Relaxed surfaces of InNi6Te2 (I4mm)

Miller indices refer to the conventional cell with roughly a = 3.8 Å, c = 19.1 Å. A slab's termination, or an adsorbate's site, needn't be the most stable one. Unless it was free, the lattice is the bulk crystal's, which may come from another functional.

A (001) slab (2 In, 12 Ni and 4 Te atoms, net moment 0.4 μB), relaxed in r2SCAN with the first 7 atoms held:
18
Lattice="3.7607 0 0 0 3.7607 0 0 0 31.0845" pbc="T T F"
Ni 1.88 0 12.703
Ni 0 1.88 12.703
Te 1.88 1.88 14.288
Ni 1.88 1.88 16.797
Te 0 0 16.967
Ni 1.88 0 18.679
Ni 0 1.88 18.679
Te 1.88 1.88 7.201
Ni 0 0 7.5
Ni 1.88 0 9.079
Ni 0 1.88 9.079
In 0 0 10.897
Ni 1.88 1.88 10.875
Ni 0 0 20.523
In 1.88 1.88 20.497
Ni 1.88 0 22.322
Ni 0 1.88 22.322
Te 0 0 23.937

A (114) slab (10 In, 60 Ni and 20 Te atoms), relaxed in r2SCAN with the first 24 atoms held:
90
Lattice="5.3185 0 0 0 21.996 0 0 0 24.9458" pbc="T T F"
Ni 0 6.477 10.711
Ni 2.659 17.475 10.711
Te 2.659 6.626 10.793
Te 0 17.624 10.793
Te 2.659 2.995 11.825
Te 0 13.993 11.825
Ni 1.33 0.965 12.222
Ni 3.989 0.965 12.222
Ni 1.33 11.963 12.222
Ni 3.989 11.963 12.222
In 0 9.721 12.503
Ni 2.659 9.74 12.513
Ni 0 20.738 12.513
In 2.659 20.719 12.503
Ni 1.33 7.482 12.785
Ni 3.989 7.482 12.785
Ni 1.33 18.48 12.785
Ni 3.989 18.48 12.785
Ni 2.659 5.191 13.038
Ni 0 16.189 13.038
Te 0 5.34 13.121
Te 2.659 16.338 13.121
Te 0 1.709 14.153
Te 2.659 12.707 14.153
Te 2.659 5.478 7.075
Te 0 16.476 7.075
In 2.659 1.195 7.67
Ni 1.375 3.478 7.719
Ni 3.944 3.478 7.719
In 0 12.193 7.67
Ni 1.284 14.476 7.719
Ni 4.034 14.476 7.719
Ni 0 1.336 8.02
Ni 2.659 12.334 8.02
Te 0 8.011 8.32
Ni 1.407 10.08 8.255
Ni 3.912 10.08 8.255
Te 2.659 19.009 8.32
Ni 1.252 21.078 8.255
Ni 4.066 21.078 8.255
Ni 2.659 7.737 8.393
Ni 0 18.735 8.393
Te 0 4.291 9.52
Te 2.659 15.289 9.52
Ni 1.351 2.23 9.895
Ni 3.968 2.23 9.895
Ni 1.308 13.228 9.895
Ni 4.01 13.228 9.895
Ni 2.659 0.021 10.175
Ni 0 11.019 10.175
In 0 0 10.262
In 2.659 10.998 10.262
Ni 1.307 8.731 10.442
Ni 4.011 8.731 10.442
Ni 1.352 19.729 10.442
Ni 3.967 19.729 10.442
Ni 1.296 10.704 14.614
Ni 4.023 10.704 14.614
Ni 1.364 21.702 14.614
Ni 3.955 21.702 14.614
In 2.659 8.45 14.744
In 0 19.448 14.744
Ni 0 8.433 14.822
Ni 2.659 19.431 14.822
Ni 1.299 6.218 15.089
Ni 4.019 6.218 15.089
Ni 1.36 17.216 15.089
Ni 3.959 17.216 15.089
Te 2.659 4.044 15.369
Te 0 15.042 15.369
Ni 0 3.847 15.455
Ni 2.659 14.845 15.455
Te 2.659 0.334 16.706
Te 0 11.332 16.706
Ni 1.395 9.283 16.784
Ni 3.923 9.283 16.784
Ni 1.264 20.281 16.784
Ni 4.055 20.281 16.784
Ni 2.659 7.101 16.967
Ni 0 18.099 16.967
Ni 1.38 5.012 17.301
Ni 3.939 5.012 17.301
In 0 7.199 17.338
Ni 1.28 16.01 17.301
Ni 4.039 16.01 17.301
In 2.659 18.197 17.338
Ni 2.659 2.762 17.522
Ni 0 13.76 17.522
Te 0 3.067 18.033
Te 2.659 14.065 18.033

A (115) slab (10 In, 60 Ni and 20 Te atoms, net moment 1.1 μB), relaxed in r2SCAN with the first 36 atoms held:
90
Lattice="5.3185 0 0 2.6592 23.3981 0 0 0 24.6147" pbc="T T F"
Te 5.318 4.327 10.452
Ni 1.33 2.267 10.645
Ni 3.989 2.267 10.645
Ni 2.659 0.026 10.714
In 5.318 0.008 10.702
Ni 5.318 18.846 10.784
Ni 3.989 21.151 10.759
Ni 6.648 21.151 10.759
Te 2.659 18.986 10.88
Te 2.659 15.271 11.546
Ni 3.989 13.211 11.74
Ni 6.648 13.211 11.74
In 2.659 10.952 11.796
Ni 5.318 10.969 11.808
Ni 5.318 6.391 11.878
Ni 1.33 8.696 11.854
Ni 3.989 8.696 11.854
Te 2.659 6.531 11.974
Te 2.659 2.816 12.64
Ni 1.33 0.756 12.834
Ni 3.989 0.756 12.834
Ni 3.989 19.639 12.948
Ni 6.648 19.639 12.948
Ni 2.659 21.913 12.902
In 5.318 21.895 12.89
Ni 2.659 17.335 12.972
Te 5.318 17.475 13.068
Te 5.318 13.759 13.734
Ni 1.33 11.699 13.928
Ni 3.989 11.699 13.928
Ni 1.33 7.185 14.042
Ni 3.989 7.185 14.042
In 5.318 9.441 13.984
Ni 2.659 9.458 13.996
Ni 2.659 4.88 14.066
Te 5.318 5.02 14.163
Te 2.659 18.322 7.036
In 2.659 14.1 7.195
Te 2.659 9.823 7.418
Ni 3.961 16.294 7.492
Ni 6.676 16.294 7.492
Ni 3.999 11.964 7.595
Ni 6.638 11.964 7.595
Ni 5.318 14.12 7.582
Ni 5.318 9.975 7.702
Te 2.659 5.74 8.088
In 2.659 1.446 8.331
Ni 5.318 1.557 8.65
Ni 1.368 3.699 8.572
Ni 3.951 3.699 8.572
Ni 2.659 20.387 8.613
Te 5.318 20.598 8.594
Ni 3.931 22.676 8.661
Ni 6.706 22.676 8.661
Te 5.318 16.805 9.403
Ni 3.971 14.724 9.543
Ni 6.666 14.724 9.543
Ni 2.659 7.831 9.587
Ni 2.659 12.528 9.624
Te 5.318 8.031 9.733
Ni 1.379 10.168 9.675
Ni 3.939 10.168 9.675
In 5.318 12.452 9.689
Te 5.318 1.26 14.893
In 2.659 20.367 14.986
Ni 4.02 18.124 15.121
Ni 6.617 18.124 15.121
Ni 5.318 20.352 15.061
Ni 4.018 22.612 15.076
Ni 6.619 22.612 15.076
Te 2.659 15.941 15.168
Ni 5.318 15.736 15.252
Ni 5.318 7.864 16.032
Ni 5.318 3.482 16.11
Ni 1.303 5.75 16.144
Ni 4.016 5.75 16.144
Ni 1.285 10.067 16.051
Ni 4.033 10.067 16.051
Te 2.659 12.119 16.056
In 2.659 7.932 16.366
Te 2.659 3.731 16.668
Ni 2.659 18.75 17.073
Ni 3.938 20.913 17.09
Ni 6.699 20.913 17.09
Ni 2.659 14.417 17.164
Ni 3.94 16.646 17.198
Ni 6.697 16.646 17.198
Te 5.318 22.944 17.207
In 5.318 18.803 17.467
Te 5.318 14.648 17.744

A (113) slab (10 In, 60 Ni and 20 Te atoms, net moment 5.7 μB), relaxed in r2SCAN with the first 32 atoms held:
90
Lattice="5.3185 0 0 2.6592 20.8404 0 0 0 26.4546" pbc="T T F"
Ni 5.318 18.444 11.194
Te 2.659 18.601 11.259
Ni 2.659 11.976 11.392
In 5.318 11.957 11.384
Te 2.659 5.197 11.462
Ni 1.33 9.763 11.914
Ni 3.989 9.763 11.914
Ni 1.33 3.224 12.083
Ni 3.989 3.224 12.083
Ni 2.659 7.515 12.422
Te 5.318 7.672 12.487
In 2.659 1.027 12.612
Ni 5.318 1.047 12.621
Te 2.659 15.109 12.69
Ni 3.989 19.674 13.143
Ni 6.648 19.674 13.143
Ni 3.989 13.135 13.312
Ni 6.648 13.135 13.312
Ni 2.659 17.426 13.65
Te 5.318 17.583 13.716
In 2.659 10.939 13.841
Ni 5.318 10.958 13.849
Te 5.318 4.179 13.919
Ni 1.33 8.745 14.371
Ni 3.989 8.745 14.371
Ni 1.33 2.206 14.54
Ni 3.989 2.206 14.54
Ni 5.318 6.497 14.879
Te 2.659 6.654 14.944
Ni 2.659 0.029 15.077
In 5.318 0.009 15.069
Te 5.318 14.091 15.147
Ni 1.451 4.891 7.345
Ni 3.868 4.891 7.345
Te 5.318 11.094 7.312
In 2.659 2.656 7.458
Ni 2.659 10.805 7.523
Te 2.659 17.044 7.658
Ni 5.318 2.954 7.845
Ni 1.219 0.773 8.389
Ni 4.1 0.773 8.389
Ni 3.992 15.199 8.539
Ni 6.645 15.199 8.539
Ni 2.659 19.367 8.744
Te 5.318 19.599 8.708
Te 5.318 6.302 8.76
In 2.659 12.998 8.835
Ni 5.318 13.04 8.973
Ni 4.014 10.748 9.503
Ni 6.623 10.748 9.503
Ni 1.346 4.222 9.595
Ni 3.973 4.222 9.595
Ni 5.318 8.578 9.972
Te 2.659 8.703 9.987
In 5.318 2.045 10.248
Ni 2.659 2.053 10.155
Te 5.318 16.155 10.292
Ni 4.008 20.651 10.697
Ni 6.629 20.651 10.697
Ni 3.989 14.147 10.862
Ni 6.648 14.147 10.862
Ni 4.005 18.67 15.588
Ni 6.632 18.67 15.588
Ni 3.951 12.157 15.815
Ni 6.686 12.157 15.815
Te 2.659 16.535 16.081
In 5.318 9.942 16.2
Ni 5.318 16.352 16.191
Ni 2.659 9.914 16.311
Te 2.659 3.134 16.464
Ni 1.354 7.769 16.805
Ni 3.965 7.769 16.805
Ni 1.333 1.141 16.983
Ni 3.986 1.141 16.983
Ni 2.659 5.54 17.307
Te 5.318 5.553 17.502
Ni 2.659 19.79 17.498
In 5.318 19.862 17.65
Te 2.659 13.046 17.813
Ni 3.932 17.702 17.902
Ni 6.705 17.702 17.902
Ni 4.067 11.035 18.129
Ni 6.57 11.035 18.129
Ni 2.659 15.514 18.379
Ni 5.318 8.923 18.602
Te 5.318 15.878 18.863
Te 5.318 0.915 19.027
Ni 1.404 6.944 19.004
Ni 3.914 6.944 19.004
In 2.659 9.149 19.072

A (101) slab (6 In, 36 Ni and 12 Te atoms), relaxed in r2SCAN with the first 18 atoms held:
54
Lattice="3.7607 0 0 0 19.6169 0 0 0 24.5956" pbc="T T F"
Te 0 5.267 10.861
Te 1.88 15.075 10.861
Ni 1.88 6.947 11.189
Ni 0 16.756 11.189
Ni 0 8.758 11.543
Ni 1.88 18.566 11.543
Ni 0 0.721 11.889
Ni 1.88 10.53 11.889
Te 1.88 2.277 12.193
Te 0 12.086 12.193
Ni 1.88 4.739 12.674
Ni 0 14.548 12.674
Ni 0 6.587 13.035
Ni 1.88 16.395 13.035
In 1.88 8.377 13.384
In 0 18.185 13.384
Ni 1.88 0.361 13.735
Ni 0 10.169 13.735
Te 0 6.379 6.985
Te 1.88 16.187 6.985
Ni 1.88 7.831 7.667
Ni 0 17.639 7.667
Ni 0 9.441 8.041
Ni 1.88 19.249 8.041
Te 1.88 2.931 8.181
Te 0 12.739 8.181
Ni 0 1.367 8.27
Ni 1.88 11.175 8.27
Ni 1.88 5.507 8.705
Ni 0 15.316 8.705
Ni 0 7.312 9.383
Ni 1.88 17.12 9.383
In 1.88 9.124 9.806
In 0 18.932 9.806
Ni 1.88 1.157 10.001
Ni 0 10.965 10.001
Te 0 4.454 14.487
Te 1.88 14.262 14.487
Ni 1.88 6.231 14.812
Ni 0 16.04 14.812
Ni 0 7.98 15.143
Ni 1.88 17.788 15.143
Ni 1.88 9.782 15.596
Ni 0 19.591 15.596
Te 1.88 1.561 16.027
Te 0 11.369 16.027
Ni 1.88 4.111 16.126
Ni 0 13.92 16.126
Ni 0 5.908 16.452
Ni 1.88 15.716 16.452
In 1.88 7.483 17.194
Ni 0 9.185 17.153
In 0 17.291 17.194
Ni 1.88 18.994 17.153

A (112) slab (8 In, 48 Ni and 16 Te atoms), relaxed in r2SCAN with the first 28 atoms held:
72
Lattice="5.3185 0 0 0 19.9741 0 0 0 24.4467" pbc="T T F"
Ni 0 9.309 10.534
In 2.659 9.289 10.528
Ni 0 19.297 10.534
In 2.659 19.276 10.528
Ni 1.33 7.177 11.325
Ni 3.989 7.177 11.325
Ni 1.33 17.164 11.325
Ni 3.989 17.164 11.325
Te 0 2.591 11.437
Te 0 12.578 11.437
Ni 0 5.008 12.105
Ni 0 14.996 12.105
Te 2.659 5.172 12.15
Te 2.659 15.159 12.15
Ni 1.33 0.709 12.296
Ni 3.989 0.709 12.296
Ni 1.33 10.696 12.296
Ni 3.989 10.696 12.296
In 0 8.581 13.092
Ni 2.659 8.601 13.097
In 0 18.568 13.092
Ni 2.659 18.588 13.097
Ni 1.33 6.469 13.888
Ni 3.989 6.469 13.888
Ni 1.33 16.456 13.888
Ni 3.989 16.456 13.888
Te 2.659 1.882 14
Te 2.659 11.87 14
Ni 1.207 1.84 7.369
Ni 4.112 1.84 7.369
Ni 1.207 11.827 7.369
Ni 4.112 11.827 7.369
In 0 9.619 7.704
In 0 19.606 7.704
Ni 2.659 9.952 8.053
Ni 2.659 19.939 8.053
Te 2.659 3.382 8.627
Te 2.659 13.369 8.627
Ni 1.415 7.872 8.854
Ni 3.903 7.872 8.854
Ni 1.415 17.859 8.854
Ni 3.903 17.859 8.854
Te 0 5.927 9.48
Te 0 15.914 9.48
Ni 2.659 5.789 9.55
Ni 2.659 15.776 9.55
Ni 1.307 1.4 9.68
Ni 4.011 1.4 9.68
Ni 1.307 11.387 9.68
Ni 4.011 11.387 9.68
Te 0 4.388 14.621
Te 0 14.375 14.621
Ni 2.659 4.27 14.715
Ni 2.659 14.257 14.715
Ni 1.339 9.96 14.874
Ni 3.979 9.96 14.874
Ni 1.339 19.947 14.874
Ni 3.979 19.947 14.874
Ni 0 7.832 15.57
Ni 0 17.819 15.57
In 2.659 7.933 15.8
In 2.659 17.92 15.8
Ni 1.274 5.791 16.284
Ni 4.045 5.791 16.284
Ni 1.274 15.778 16.284
Ni 4.045 15.778 16.284
Te 0 0.905 16.717
Te 0 10.892 16.717
Ni 0 3.466 16.933
Ni 0 13.453 16.933
Te 2.659 4.015 17.392
Te 2.659 14.002 17.392

A (103) slab (8 In, 48 Ni and 16 Te atoms), relaxed in r2SCAN with the first 30 atoms held:
72
Lattice="3.7607 0 0 0 22.3152 0 0 0 28.4077" pbc="T T F"
Ni 0 10.841 11.504
Ni 1.88 21.999 11.504
Ni 1.88 4.166 11.951
Ni 0 15.324 11.951
Ni 0 8.333 12.213
Ni 1.88 19.49 12.213
Ni 0 5.791 12.903
Ni 1.88 16.948 12.903
Ni 1.88 9.89 13.126
Ni 0 21.048 13.126
Te 0 3.362 13.659
Te 1.88 14.52 13.659
In 1.88 7.364 13.825
In 0 18.521 13.825
Te 1.88 0.1 13.927
Te 0 11.258 13.927
Ni 1.88 4.84 14.525
Ni 0 15.997 14.525
Ni 0 8.94 14.748
Ni 1.88 20.097 14.748
Ni 1.88 2.265 15.196
Ni 0 13.422 15.196
Ni 0 6.431 15.458
Ni 1.88 17.589 15.458
Ni 0 3.889 16.148
Ni 1.88 15.047 16.148
Ni 1.88 7.989 16.371
Ni 0 19.147 16.371
Te 0 1.461 16.904
Te 1.88 12.618 16.904
Te 0 8.645 6.982
Te 1.88 19.802 6.982
Ni 1.88 10.108 7.905
Ni 0 21.266 7.905
Ni 1.88 7.82 8.451
Ni 0 18.977 8.451
Ni 0 10.311 9.162
Ni 1.88 21.468 9.162
Ni 0 7.627 9.795
Ni 1.88 18.785 9.795
Ni 0 0.567 9.911
Ni 1.88 11.725 9.911
Te 0 5.259 10.385
Te 1.88 16.416 10.385
Te 1.88 1.998 10.485
Te 0 13.156 10.485
In 1.88 9.238 10.637
In 0 20.395 10.637
Ni 1.88 6.696 11.285
Ni 0 17.853 11.285
In 1.88 5.493 17.036
In 0 16.651 17.036
Te 0 9.335 17.294
Te 1.88 20.492 17.294
Ni 1.88 3 17.756
Ni 0 14.157 17.756
Ni 0 6.973 18.07
Ni 1.88 18.13 18.07
Ni 1.88 0.533 18.295
Ni 0 11.691 18.295
Ni 0 4.445 18.579
Ni 1.88 15.603 18.579
Ni 0 2.104 19.229
Ni 1.88 13.262 19.229
Ni 1.88 5.756 19.631
Ni 0 16.914 19.631
In 1.88 3.048 20.546
In 0 14.206 20.546
Te 0 7.088 20.566
Te 1.88 18.245 20.566
Ni 0 4.656 20.885
Ni 1.88 15.814 20.885

A (102) slab (6 In, 36 Ni and 12 Te atoms, net moment 1.5 μB), relaxed in r2SCAN with the first 23 atoms held:
54
Lattice="3.7607 0 0 0 20.6701 0 0 0 26.8002" pbc="T T F"
Ni 0 6.593 11.296
Ni 0 16.929 11.296
Te 0 12.154 11.45
In 1.88 8.292 11.96
Ni 1.88 18.647 11.967
Te 0 4.314 12.424
Ni 0 14.491 12.363
Ni 0 9.993 12.624
Ni 0 20.328 12.624
Ni 1.88 5.909 13.048
Ni 1.88 16.244 13.048
Te 1.88 1.135 13.201
Ni 0 7.628 13.719
In 0 17.943 13.711
Ni 1.88 3.471 14.114
Te 1.88 13.965 14.176
Ni 1.88 9.309 14.376
Ni 1.88 19.644 14.376
Ni 0 5.225 14.799
Ni 0 15.56 14.799
Te 0 10.786 14.953
In 1.88 6.923 15.463
Ni 1.88 17.278 15.47
Te 1.88 18.203 6.786
Ni 0 19.777 7.487
Ni 0 17.587 8.359
Ni 1.88 20.259 8.654
Te 0 6.127 8.772
Ni 0 1.085 9.194
Te 1.88 2.62 9.414
Ni 1.88 7.46 9.631
Ni 1.88 17.631 9.696
Ni 0 8.954 10.335
In 0 19.378 10.266
Ni 1.88 5.019 10.37
Te 1.88 15.376 10.635
Ni 1.88 0.501 10.861
Ni 1.88 10.656 10.989
Ni 0 13.224 15.65
Te 0 2.846 15.834
Ni 0 8.593 16.18
Ni 0 18.941 16.161
Ni 1.88 14.991 16.387
Ni 1.88 4.544 16.478
Te 1.88 20.431 16.846
Ni 0 6.138 17.112
Ni 1.88 2.241 17.426
In 0 16.423 17.365
Ni 1.88 18.106 17.638
Ni 1.88 7.656 17.938
Ni 0 3.888 18.033
Te 0 9.122 18.626
In 1.88 5.118 19.159
Ni 0 6.775 19.348

A (104) slab (8 In, 48 Ni and 16 Te atoms, net moment 0.8 μB), relaxed in r2SCAN with the first 41 atoms held:
72
Lattice="3.7607 0 0 0 24.433 0 0 0 29.4955" pbc="T T F"
Te 1.88 1.539 11.448
Ni 0 16.89 11.51
Te 0 4.807 11.615
Ni 1.88 11.349 11.953
Ni 1.88 23.565 11.953
In 1.88 8.751 12.311
Ni 1.88 20.985 12.324
Ni 1.88 6.157 12.67
Ni 1.88 18.373 12.67
Te 0 12.598 12.929
Ni 1.88 3.516 12.992
Te 1.88 15.866 13.097
Ni 0 10.191 13.435
Ni 0 22.407 13.435
Ni 0 7.611 13.805
In 0 19.81 13.792
Ni 0 4.999 14.151
Ni 0 17.216 14.151
Te 1.88 23.656 14.411
Ni 0 14.574 14.474
Te 0 2.492 14.579
Ni 1.88 9.033 14.917
Ni 1.88 21.25 14.917
In 1.88 6.436 15.274
Ni 1.88 18.669 15.287
Ni 1.88 3.841 15.633
Ni 1.88 16.058 15.633
Te 0 10.282 15.893
Ni 1.88 1.2 15.956
Te 1.88 13.551 16.06
Ni 0 7.875 16.399
Ni 0 20.092 16.399
Ni 0 5.295 16.769
In 0 17.495 16.756
Ni 0 2.684 17.115
Ni 0 14.9 17.115
Ni 0 12.259 17.437
Te 1.88 21.341 17.375
Te 0 0.176 17.542
Ni 1.88 6.718 17.88
Ni 1.88 18.934 17.88
Te 1.88 21.881 7.237
Ni 0 23.196 8.346
Ni 0 20.834 8.566
Te 0 8.618 8.663
Ni 1.88 23.365 9.588
Ni 1.88 9.929 9.773
Ni 1.88 20.451 9.86
Ni 1.88 7.577 9.993
Te 1.88 17.99 10.089
Ni 0 0.228 10.568
In 0 22.048 10.862
Ni 0 10.055 11.036
Ni 0 19.412 11.183
Ni 0 7.233 11.304
Ni 1.88 16.249 18.127
In 1.88 4.144 18.205
Ni 1.88 13.799 18.457
Ni 1.88 1.581 18.589
Ni 1.88 23.495 18.755
Te 0 7.917 18.911
Ni 0 17.465 19.331
Ni 0 5.488 19.399
Ni 0 2.916 19.601
Ni 0 0.497 19.934
In 0 14.672 19.858
Ni 1.88 16.233 20.439
Te 1.88 18.698 20.376
Ni 1.88 4.12 20.808
In 1.88 1.342 21.338
Ni 0 2.882 21.924
Te 0 5.33 21.893
